Relaxed structures from a DFT study of interstitial H in GaP (F-43m)

They can include metastable forms and reference structures, such as a clean host or a free molecule. Learned potentials proposed many of the starting structures, and made any amorphous part.

A periodic cell (Ga128HP128, charge +1), relaxed in HSE06:
257
Lattice="-10.93 10.93 10.93 10.93 -10.93 10.93 10.93 10.93 -10.93" pbc="T T T"
Ga 10.93 8.196 -8.196
Ga 8.199 10.927 -8.201
P 6.831 6.832 -6.832
P 12.295 6.831 -6.831
P 9.564 9.563 -6.833
P 6.833 12.293 -6.833
Ga 5.466 5.469 -5.464
Ga 10.929 5.465 -5.465
Ga 8.197 8.197 -5.467
Ga 5.467 10.926 -5.468
P 6.833 4.102 -4.1
P 12.295 4.099 -4.099
P 4.097 6.832 -4.1
P 9.563 6.831 -4.101
P 6.83 9.563 -4.101
P 4.099 12.291 -4.098
Ga 5.472 2.745 -2.725
Ga 10.931 2.734 -2.733
Ga 2.733 5.469 -2.731
Ga 8.199 5.468 -2.734
Ga 13.663 5.464 -2.736
Ga 5.461 8.199 -2.736
Ga 10.929 8.197 -2.738
Ga 2.729 10.926 -2.73
Ga 8.198 10.925 -2.737
Ga 5.47 13.641 -2.727
Ga 2.7 16.312 -2.65
P 1.366 1.365 -1.367
P 6.832 1.368 -1.365
P 12.296 1.368 -1.366
P 17.759 1.367 -1.365
P 4.097 4.102 -1.365
P 9.563 4.098 -1.368
P 15.027 4.097 -1.369
P 1.365 6.832 -1.366
P 6.823 6.83 -1.374
P 12.294 6.83 -1.371
P 4.096 9.563 -1.367
P 9.562 9.561 -1.371
P 1.364 12.293 -1.364
P 6.836 12.286 -1.361
P 1.365 17.763 -1.361
P 4.113 14.988 -1.326
Ga 0.002 -0.002 0.002
Ga 5.469 0.008 0.007
Ga 10.933 0.003 0.002
Ga 2.734 2.735 0.001
Ga 8.2 2.735 0.003
Ga 13.664 2.731 -0.002
Ga 0.001 5.465 -0.001
Ga 5.463 5.468 0.002
Ga 10.931 5.463 -0.007
Ga 2.73 8.197 0
Ga 8.181 8.202 -0.016
Ga -0.004 10.927 0.002
Ga 5.461 10.925 0.001
Ga 2.726 13.636 0.027
Ga -0.008 16.39 0.007
P 9.539 6.822 1.342
P 1.367 -1.367 1.368
P 6.833 -1.364 1.369
P 12.297 -1.365 1.367
P 17.761 -1.367 1.365
P -1.365 1.365 1.364
P 4.098 1.367 1.368
P 9.565 1.368 1.368
P 15.028 1.365 1.365
P 1.366 4.099 1.365
P 6.829 4.098 1.366
P 12.296 4.099 1.367
P -1.365 6.832 1.365
P 4.096 6.831 1.366
P 1.365 9.563 1.367
P 6.826 9.561 1.365
P -1.369 12.295 1.368
P 4.1 12.282 1.381
P 1.364 15.026 1.369
P -1.368 17.762 1.368
Ga 5.467 -2.729 2.736
Ga 10.938 -2.729 2.741
Ga 16.395 -2.732 2.732
Ga 2.734 0 2.734
Ga 8.199 0.003 2.736
Ga 13.664 -0.002 2.732
Ga 0.003 2.731 2.729
Ga 5.464 2.734 2.734
Ga 10.932 2.731 2.735
Ga 16.399 2.725 2.725
Ga -2.725 5.46 2.725
Ga 2.732 5.465 2.732
Ga 8.19 5.463 2.734
Ga 13.684 5.462 2.708
Ga 0.001 8.196 2.732
Ga 5.459 8.197 2.732
Ga 10.875 8.213 2.678
Ga -2.731 10.928 2.735
Ga 2.729 10.922 2.741
Ga 8.183 10.939 2.724
Ga -0.003 13.661 2.736
Ga 5.461 13.661 2.737
Ga -2.734 16.395 2.734
Ga 2.729 16.393 2.736
P 12.24 6.811 4.043
P 6.83 -4.097 4.1
P 12.3 -4.098 4.103
P 4.099 -1.365 4.099
P 9.564 -1.365 4.1
P 15.029 -1.367 4.098
P 1.367 1.365 4.097
P 6.831 1.368 4.099
P 12.297 1.365 4.1
P -1.364 4.096 4.097
P 4.098 4.099 4.098
P 9.564 4.099 4.099
P 15.027 4.094 4.098
P -4.094 6.833 4.098
P 1.366 6.831 4.098
P 6.826 6.83 4.097
P -1.365 9.563 4.1
P 4.098 9.56 4.103
P 9.549 9.57 4.092
P -4.099 12.295 4.099
P 1.365 12.295 4.1
P 6.826 12.298 4.101
P -1.368 15.029 4.099
P 4.096 15.029 4.1
Ga -5.382 5.382 5.433
Ga 5.461 -5.461 5.464
Ga 10.929 -5.46 5.466
Ga 2.734 -2.734 5.464
Ga 8.197 -2.731 5.465
Ga 13.664 -2.731 5.467
Ga 0.008 -0.008 5.462
Ga 5.465 0.001 5.465
Ga 10.93 -0.002 5.467
Ga -2.706 2.706 5.459
Ga 2.732 2.732 5.463
Ga 8.195 2.731 5.467
Ga 13.664 2.722 5.467
Ga 0.003 5.463 5.462
Ga 5.461 5.464 5.466
Ga 10.905 5.462 5.487
Ga -2.722 8.196 5.467
Ga 2.731 8.196 5.467
Ga 8.182 8.203 5.46
Ga 0.001 10.93 5.467
Ga 5.459 10.931 5.466
Ga -5.462 10.954 5.487
Ga -2.732 13.665 5.467
Ga 2.73 13.662 5.465
P 6.823 -6.824 6.833
P 12.294 -6.826 6.832
P 4.097 -4.098 6.831
P 9.563 -4.096 6.831
P 1.37 -1.37 6.83
P 6.831 -1.365 6.83
P 12.295 -1.367 6.832
P -1.352 1.352 6.833
P 4.098 1.367 6.829
P 9.562 1.365 6.831
P -4.058 4.058 6.846
P 1.367 4.099 6.829
P 6.828 4.097 6.83
P 12.295 4.094 6.83
P -1.362 6.83 6.832
P 4.098 6.832 6.83
P 9.544 6.832 6.831
P -4.094 9.565 6.83
P 1.366 9.565 6.832
P 6.826 9.565 6.832
P -6.832 12.316 6.831
P -1.365 12.297 6.831
P 4.096 12.297 6.831
P -6.62 6.62 7.042
Ga 10.931 -8.19 8.2
Ga 8.199 -5.464 8.195
Ga 5.466 -2.733 8.194
Ga 10.929 -2.732 8.198
Ga 2.733 0.001 8.192
Ga 8.196 -0.002 8.197
Ga 0.004 2.731 8.193
Ga 5.462 2.731 8.196
Ga 10.922 2.725 8.202
Ga -2.711 5.459 8.203
Ga 2.731 5.469 8.194
Ga 8.185 5.458 8.205
Ga 0.003 8.201 8.2
Ga 5.461 8.197 8.198
Ga 10.905 8.176 8.201
Ga -2.726 10.938 8.202
Ga 2.732 10.931 8.198
Ga 8.19 10.928 8.2
Ga -8.176 10.954 8.201
Ga 5.463 13.661 8.195
Ga -5.383 8.229 8.28
P 9.563 -6.829 9.565
P 6.832 -4.097 9.561
P 4.1 -1.365 9.559
P 9.562 -1.367 9.564
P 1.369 1.368 9.559
P 6.832 1.367 9.562
P -1.357 4.093 9.569
P 4.1 4.106 9.556
P 9.561 4.098 9.565
P -4.059 6.816 9.604
P 1.367 6.833 9.563
P 6.828 6.833 9.565
P -6.833 9.565 9.569
P -1.364 9.566 9.566
P 4.098 9.565 9.564
P 9.564 9.564 9.563
Ga 8.2 -8.2 10.928
Ga 5.472 -5.472 10.918
Ga 2.727 -2.727 10.915
Ga 8.198 -2.735 10.928
Ga -0.009 0.009 10.916
Ga 5.467 -0.002 10.923
Ga -2.733 2.733 10.93
Ga 2.728 2.748 10.914
Ga 8.195 2.73 10.932
Ga 0.004 5.469 10.931
Ga 5.462 5.466 10.932
Ga -8.196 8.196 10.941
Ga 2.732 8.199 10.93
Ga 8.195 8.195 10.931
Ga 5.464 10.928 10.929
Ga -5.46 5.46 10.952
Ga -2.706 8.203 10.957
P 6.832 -6.832 12.294
P 4.098 -4.098 12.277
P 1.359 -1.36 12.282
P 6.83 -1.366 12.297
P -1.368 1.368 12.295
P 4.108 1.391 12.272
P -4.094 4.094 12.306
P 1.369 4.103 12.295
P 6.832 4.101 12.296
P -6.831 6.83 12.301
P -1.352 6.83 12.31
P 4.098 6.834 12.296
Ga 5.468 -2.754 13.638
Ga 2.717 0.055 13.608
Ga -0.009 2.746 13.654
Ga 5.467 2.74 13.664
Ga -2.732 5.469 13.667
Ga 2.733 5.47 13.662
P 4.119 -1.31 14.973
P 1.359 1.38 15.022
P -1.368 4.103 15.031
P 4.1 4.104 15.027
Ga 2.386 -2.386 16.049
Ga -0.055 0.055 16.379
Ga -2.749 2.748 16.391
Ga 2.727 2.748 16.39
H 3.492 -3.492 17.154
P 1.31 -1.31 17.782
P -1.391 1.391 17.771

A periodic cell (Ga128HP128, charge -1), relaxed in HSE06:
257
Lattice="-10.93 10.93 10.93 10.93 -10.93 10.93 10.93 10.93 -10.93" pbc="T T T"
Ga 10.929 8.198 -8.196
Ga 8.198 10.929 -8.196
P 12.296 6.832 -6.829
P 9.563 9.564 -6.83
P 6.832 12.296 -6.829
Ga 8.196 8.196 -5.465
P 6.831 4.098 -4.099
P 12.296 4.099 -4.099
P 4.098 6.831 -4.099
P 9.561 6.816 -4.111
P 6.816 9.561 -4.111
P 4.099 12.296 -4.099
Ga 10.938 8.189 -2.767
Ga 8.189 10.939 -2.767
Ga 5.463 2.733 -2.734
Ga 10.928 2.734 -2.734
Ga 16.393 2.734 -2.733
Ga 2.732 5.463 -2.734
Ga 8.187 5.471 -2.727
Ga 13.659 5.47 -2.729
Ga 5.471 8.188 -2.727
Ga 2.733 10.928 -2.734
Ga 5.47 13.659 -2.729
Ga 2.734 16.393 -2.733
P 9.529 9.53 -1.465
P 6.831 1.367 -1.366
P 12.294 1.368 -1.364
P 17.761 1.366 -1.367
P 4.095 4.095 -1.366
P 9.562 4.098 -1.37
P 15.029 4.099 -1.366
P 1.367 6.832 -1.366
P 6.832 6.832 -1.353
P 12.296 6.837 -1.366
P 4.098 9.563 -1.37
P 1.367 12.294 -1.364
P 6.836 12.297 -1.366
P 4.099 15.029 -1.366
P 1.366 17.762 -1.367
Ga 5.465 0.001 0.001
Ga 10.928 0.001 0.002
Ga 16.395 -0.001 -0.001
Ga 2.73 2.73 -0.001
Ga 8.197 2.737 0
Ga 13.663 2.734 0.002
Ga 0.001 5.466 0.001
Ga 5.465 5.465 -0.008
Ga 10.93 5.462 0
Ga 2.736 8.197 0
Ga 8.231 8.231 0.012
Ga 0.001 10.928 0.002
Ga 5.461 10.931 -0.001
Ga 2.733 13.664 0.002
Ga -0.001 16.396 -0.001
Ga 10.631 10.632 0.298
H 9.63 9.63 1.3
P 1.364 -1.364 1.367
P 6.832 -1.365 1.366
P 17.762 -1.366 1.366
P -1.365 1.364 1.367
P 4.097 1.366 1.367
P 9.562 1.368 1.368
P 15.03 1.365 1.366
P 1.366 4.098 1.367
P 6.827 4.098 1.367
P 12.3 4.098 1.367
P -1.366 6.832 1.366
P 4.098 6.827 1.367
P 9.568 6.815 1.362
P 15.041 6.816 1.369
P 1.368 9.562 1.368
P 6.815 9.568 1.362
P 4.098 12.301 1.367
P 1.365 15.03 1.366
P 6.816 15.041 1.369
P -1.366 17.762 1.366
Ga 5.465 -2.73 2.733
Ga 10.929 -2.734 2.732
Ga 2.731 0.002 2.735
Ga 8.195 0.003 2.735
Ga 13.659 0 2.729
Ga 0.002 2.731 2.735
Ga 5.463 2.734 2.734
Ga 10.929 2.737 2.733
Ga 16.396 2.731 2.735
Ga -2.73 5.465 2.733
Ga 2.733 5.464 2.734
Ga 8.203 5.464 2.727
Ga 13.656 5.471 2.743
Ga 0.002 8.195 2.735
Ga 5.463 8.203 2.727
Ga 10.918 8.231 2.699
Ga 2.736 10.93 2.733
Ga 8.231 10.918 2.699
Ga 0 13.659 2.729
Ga 5.471 13.657 2.743
Ga 2.731 16.397 2.735
P 6.83 -4.097 4.1
P 4.1 -1.364 4.097
P 9.564 -1.365 4.098
P 15.023 -1.368 4.092
P 1.367 1.367 4.102
P 6.826 1.366 4.103
P 12.296 1.367 4.098
P -1.364 4.101 4.097
P 4.098 4.098 4.102
P 9.563 4.098 4.103
P 15.029 4.098 4.099
P -4.097 6.83 4.1
P 1.365 6.827 4.103
P 6.836 6.836 4.094
P 12.283 6.832 4.098
P -1.366 9.564 4.098
P 4.097 9.563 4.103
P 9.568 9.568 4.115
P 1.367 12.296 4.098
P 6.832 12.284 4.098
P -1.368 15.023 4.092
P 4.098 15.03 4.099
Ga 5.463 -5.464 5.467
Ga 10.927 -5.458 5.473
Ga 2.734 -2.726 5.466
Ga 8.197 -2.73 5.465
Ga 13.661 -2.735 5.463
Ga -0.001 0 5.471
Ga 5.455 0.005 5.475
Ga 10.929 0.001 5.465
Ga 16.387 -0.003 5.458
Ga -2.726 2.734 5.466
Ga 2.733 2.733 5.476
Ga 8.196 2.734 5.466
Ga 13.664 2.733 5.467
Ga -5.464 5.463 5.467
Ga 0.005 5.455 5.475
Ga 5.47 5.47 5.46
Ga 10.937 5.465 5.465
Ga -2.73 8.197 5.465
Ga 2.733 8.196 5.466
Ga 8.203 8.204 5.467
Ga 13.656 8.187 5.459
Ga -5.458 10.927 5.473
Ga 0.001 10.929 5.465
Ga 5.465 10.938 5.465
Ga -2.735 13.661 5.463
Ga 2.733 13.664 5.467
Ga 8.187 13.657 5.459
Ga -0.003 16.387 5.458
P 6.831 -6.83 6.832
P 12.296 -6.831 6.831
P 4.098 -4.097 6.831
P 9.562 -4.092 6.837
P 1.379 -1.358 6.829
P 6.832 -1.364 6.829
P 12.295 -1.366 6.83
P -1.358 1.38 6.829
P 4.085 1.36 6.845
P 9.563 1.366 6.833
P -4.097 4.099 6.831
P 1.359 4.085 6.845
P 6.828 4.098 6.832
P 12.296 4.095 6.835
P -6.831 6.831 6.832
P -1.364 6.833 6.829
P 4.098 6.828 6.832
P 9.563 6.827 6.832
P -4.092 9.562 6.837
P 1.366 9.563 6.833
P 6.827 9.563 6.832
P -6.831 12.296 6.831
P -1.366 12.295 6.83
P 4.095 12.296 6.835
Ga 10.928 -8.196 8.196
Ga 8.195 -5.463 8.199
Ga 5.463 -2.726 8.196
Ga 10.93 -2.729 8.201
Ga 2.683 0.041 8.247
Ga 8.195 0.002 8.199
Ga 0.04 2.683 8.247
Ga 5.454 2.733 8.197
Ga 10.931 2.73 8.2
Ga -2.726 5.464 8.196
Ga 2.733 5.454 8.197
Ga 8.196 5.464 8.197
Ga -5.464 8.195 8.199
Ga 0.002 8.195 8.199
Ga 5.463 8.196 8.197
Ga 10.929 8.197 8.193
Ga -8.197 10.928 8.196
Ga -2.729 10.93 8.201
Ga 2.73 10.931 8.2
Ga 8.197 10.93 8.193
P 9.564 -6.83 9.565
P 6.829 -4.098 9.564
P 4.101 -1.358 9.55
P 9.563 -1.365 9.566
P 6.828 1.367 9.563
P -1.358 4.101 9.55
P 4.085 4.085 9.57
P 9.563 4.098 9.564
P -4.098 6.83 9.564
P 1.367 6.828 9.563
P 6.826 6.827 9.564
P -6.83 9.564 9.565
P -1.365 9.563 9.566
P 4.097 9.563 9.564
P 9.562 9.562 9.562
P 1.266 1.267 9.663
Ga 8.201 -8.201 10.93
Ga 5.472 -5.473 10.933
Ga 2.767 -2.741 10.922
Ga 8.195 -2.732 10.931
Ga 5.458 0 10.931
Ga 2.683 2.683 10.89
Ga 8.195 2.731 10.928
Ga -2.741 2.767 10.922
Ga -5.473 5.472 10.933
Ga -0.001 5.459 10.931
Ga 5.455 5.455 10.925
Ga -8.201 8.201 10.93
Ga -2.732 8.196 10.931
Ga 2.731 8.195 10.928
Ga 8.195 8.195 10.928
Ga 10.928 10.928 10.929
P 6.838 -6.837 12.298
P 1.465 -1.4 12.33
P 6.83 -1.366 12.296
P 4.101 1.38 12.288
P 9.563 1.364 12.295
P -1.401 1.465 12.33
P 1.379 4.101 12.288
P 6.832 4.101 12.294
P -6.837 6.838 12.298
P -1.367 6.83 12.296
P 4.1 6.833 12.294
P 1.364 9.563 12.295
Ga 5.465 -2.734 13.664
Ga 2.767 0.008 13.671
Ga 8.195 -0.001 13.662
Ga 5.463 2.734 13.656
Ga 0.008 2.767 13.671
Ga -2.734 5.465 13.664
Ga 2.734 5.464 13.656
Ga 8.196 5.465 13.66
Ga 5.465 8.197 13.66
P 4.111 -1.369 15.044
P 1.366 1.366 15.024
P 6.829 1.366 15.028
P -1.369 4.111 15.044
P 4.098 4.099 15.027
P 1.366 6.829 15.028
P 6.83 6.83 15.027
Ga 0 0.001 16.398
Ga 2.729 2.729 16.39
Ga 5.463 5.463 16.394
P 1.37 -1.367 17.762
P -1.368 1.371 17.762
P 1.364 1.364 20.492

A periodic cell (Ga128HP128, charge +1), relaxed in DD-r2SCAN (10.7% exact exchange):
257
Lattice="-10.888 10.888 10.888 10.888 -10.888 10.888 10.888 10.888 -10.888" pbc="T T T"
Ga 10.888 8.164 -8.164
Ga 8.168 10.884 -8.169
P 6.805 6.806 -6.805
P 12.248 6.804 -6.804
P 9.528 9.526 -6.806
P 6.807 12.246 -6.806
Ga 5.445 5.448 -5.443
Ga 10.887 5.443 -5.443
Ga 8.166 8.165 -5.445
Ga 5.446 10.884 -5.446
P 6.806 4.085 -4.084
P 12.248 4.083 -4.083
P 4.082 6.805 -4.083
P 9.526 6.805 -4.085
P 6.804 9.526 -4.085
P 4.084 12.244 -4.082
Ga 5.451 2.734 -2.714
Ga 10.889 2.723 -2.722
Ga 2.722 5.447 -2.721
Ga 8.167 5.446 -2.723
Ga 13.61 5.443 -2.725
Ga 5.44 8.167 -2.725
Ga 10.887 8.165 -2.726
Ga 2.719 10.884 -2.72
Ga 8.167 10.883 -2.726
Ga 5.449 13.589 -2.716
Ga 2.689 16.25 -2.64
P 1.361 1.36 -1.361
P 6.806 1.363 -1.36
P 12.249 1.362 -1.36
P 17.691 1.361 -1.36
P 4.082 4.085 -1.359
P 9.526 4.082 -1.362
P 14.97 4.081 -1.363
P 1.36 6.805 -1.361
P 6.798 6.803 -1.368
P 12.247 6.804 -1.365
P 4.081 9.526 -1.361
P 9.525 9.524 -1.365
P 1.359 12.246 -1.358
P 6.81 12.239 -1.355
P 1.359 17.694 -1.356
P 4.097 14.931 -1.321
Ga 0.002 -0.002 0.003
Ga 5.448 0.007 0.008
Ga 10.891 0.003 0.002
Ga 2.724 2.724 0.002
Ga 8.168 2.724 0.003
Ga 13.612 2.72 -0.002
Ga 0.001 5.444 0
Ga 5.443 5.446 0.002
Ga 10.889 5.442 -0.007
Ga 2.72 8.165 0.001
Ga 8.151 8.17 -0.015
Ga -0.003 10.884 0.002
Ga 5.44 10.883 0.002
Ga 2.716 13.583 0.027
Ga -0.008 16.327 0.008
P 9.503 6.796 1.338
P 1.361 -1.362 1.363
P 6.807 -1.36 1.364
P 12.25 -1.36 1.362
P 17.693 -1.362 1.36
P -1.36 1.359 1.36
P 4.082 1.362 1.363
P 9.528 1.363 1.363
P 14.97 1.359 1.36
P 1.361 4.082 1.36
P 6.803 4.082 1.361
P 12.249 4.083 1.362
P -1.36 6.805 1.36
P 4.081 6.805 1.361
P 1.36 9.526 1.362
P 6.8 9.524 1.36
P -1.363 12.247 1.363
P 4.084 12.235 1.376
P 1.359 14.968 1.364
P -1.362 17.693 1.363
Ga 5.446 -2.719 2.726
Ga 10.896 -2.719 2.731
Ga 16.332 -2.722 2.722
Ga 2.724 0 2.724
Ga 8.168 0.003 2.726
Ga 13.612 -0.002 2.722
Ga 0.003 2.72 2.719
Ga 5.444 2.723 2.724
Ga 10.89 2.72 2.725
Ga 16.336 2.715 2.715
Ga -2.715 5.439 2.715
Ga 2.722 5.443 2.722
Ga 8.159 5.442 2.724
Ga 13.63 5.44 2.699
Ga 0.002 8.164 2.722
Ga 5.439 8.165 2.722
Ga 10.834 8.181 2.669
Ga -2.72 10.885 2.725
Ga 2.719 10.879 2.731
Ga 8.152 10.896 2.714
Ga -0.003 13.608 2.726
Ga 5.44 13.609 2.727
Ga -2.723 16.332 2.724
Ga 2.719 16.33 2.726
P 12.195 6.785 4.03
P 6.804 -4.081 4.085
P 12.253 -4.083 4.088
P 4.083 -1.361 4.084
P 9.528 -1.36 4.085
P 14.971 -1.362 4.083
P 1.362 1.36 4.082
P 6.805 1.362 4.084
P 12.249 1.359 4.084
P -1.359 4.08 4.082
P 4.082 4.083 4.083
P 9.528 4.083 4.084
P 14.969 4.078 4.082
P -4.079 6.807 4.082
P 1.361 6.804 4.083
P 6.8 6.804 4.082
P -1.36 9.526 4.084
P 4.082 9.522 4.088
P 9.513 9.533 4.077
P -4.084 12.248 4.083
P 1.359 12.248 4.085
P 6.8 12.25 4.086
P -1.363 14.97 4.084
P 4.081 14.971 4.085
Ga 5.44 -5.441 5.443
Ga 10.887 -5.439 5.445
Ga 2.723 -2.724 5.443
Ga 8.166 -2.721 5.445
Ga 13.611 -2.721 5.446
Ga 0.008 -0.009 5.441
Ga 5.444 0 5.445
Ga 10.888 -0.002 5.446
Ga -2.696 2.696 5.439
Ga 2.722 2.722 5.443
Ga 8.164 2.721 5.447
Ga 13.611 2.711 5.446
Ga -5.364 5.363 5.412
Ga 0.003 5.442 5.442
Ga 5.44 5.443 5.445
Ga -2.711 8.164 5.446
Ga 2.721 8.164 5.446
Ga 8.151 8.17 5.44
Ga 0.001 10.888 5.446
Ga 5.439 10.888 5.445
Ga -2.721 13.612 5.447
Ga 2.72 13.61 5.445
Ga 10.864 5.441 5.466
Ga -5.441 10.911 5.465
H 14.359 7.414 6.199
P 6.798 -6.798 6.807
P 12.247 -6.801 6.807
P 4.082 -4.083 6.805
P 9.526 -4.081 6.805
P 1.365 -1.365 6.805
P 6.805 -1.361 6.805
P 12.248 -1.362 6.806
P -1.348 1.347 6.807
P 4.083 1.361 6.803
P 9.526 1.359 6.805
P -4.044 4.044 6.82
P 1.362 4.083 6.803
P 6.802 4.081 6.804
P 12.247 4.078 6.804
P -1.356 6.804 6.806
P 4.082 6.805 6.805
P 9.508 6.805 6.805
P -4.079 9.528 6.804
P 1.361 9.527 6.806
P 6.8 9.528 6.807
P -1.36 12.25 6.805
P 4.081 12.249 6.805
P -6.806 12.268 6.805
P -6.598 6.597 7.014
Ga 10.889 -8.159 8.168
Ga 8.167 -5.443 8.164
Ga 5.445 -2.723 8.163
Ga 10.887 -2.722 8.167
Ga 2.722 0 8.162
Ga 8.165 -0.002 8.166
Ga 0.004 2.721 8.162
Ga 5.441 2.72 8.165
Ga 10.88 2.714 8.171
Ga -2.701 5.438 8.172
Ga 2.72 5.447 8.163
Ga 8.154 5.437 8.174
Ga 10.864 8.145 8.17
Ga -5.364 8.198 8.248
Ga 0.003 8.169 8.168
Ga 5.44 8.165 8.167
Ga -8.145 10.911 8.17
Ga -2.715 10.895 8.171
Ga 2.722 10.888 8.167
Ga 8.159 10.886 8.169
Ga 5.443 13.608 8.164
P 9.526 -6.804 9.528
P 6.806 -4.082 9.525
P 4.084 -1.36 9.523
P 9.525 -1.362 9.528
P 1.363 1.362 9.523
P 6.806 1.361 9.526
P -1.352 4.078 9.533
P 4.084 4.09 9.52
P 9.525 4.082 9.528
P 1.362 6.807 9.527
P 6.802 6.806 9.529
P -6.807 9.528 9.532
P -1.359 9.529 9.53
P 4.082 9.528 9.527
P 9.528 9.527 9.527
P -4.044 6.79 9.567
Ga 8.168 -8.169 10.886
Ga 5.451 -5.451 10.876
Ga 2.717 -2.718 10.873
Ga 8.167 -2.725 10.886
Ga -0.009 0.008 10.875
Ga 5.446 -0.002 10.881
Ga -2.723 2.722 10.888
Ga 2.718 2.737 10.873
Ga 8.164 2.719 10.891
Ga -5.439 5.438 10.91
Ga 0.004 5.448 10.89
Ga 5.441 5.445 10.89
Ga -8.165 8.164 10.899
Ga -2.696 8.171 10.915
Ga 2.722 8.167 10.889
Ga 8.164 8.163 10.89
Ga 5.444 10.886 10.888
P 6.806 -6.806 12.247
P 4.082 -4.083 12.231
P 1.354 -1.355 12.235
P -1.363 1.362 12.248
P 4.092 1.384 12.226
P 1.363 4.087 12.248
P 6.806 4.084 12.249
P 4.083 6.807 12.249
P 6.805 -1.361 12.25
P -4.078 4.078 12.259
P -6.805 6.804 12.254
P -1.347 6.803 12.264
Ga 5.447 -2.743 13.587
Ga 2.706 0.053 13.557
Ga -0.009 2.735 13.602
Ga 5.446 2.729 13.612
Ga -2.721 5.448 13.615
Ga 2.722 5.449 13.61
P 4.103 -1.307 14.917
P 1.354 1.375 14.965
P -1.363 4.087 14.974
P 4.084 4.087 14.97
Ga 2.385 -2.385 15.995
Ga -0.053 0.053 16.317
Ga -2.737 2.737 16.328
Ga 2.717 2.737 16.328
P 1.307 -1.308 17.713
P -1.385 1.384 17.702
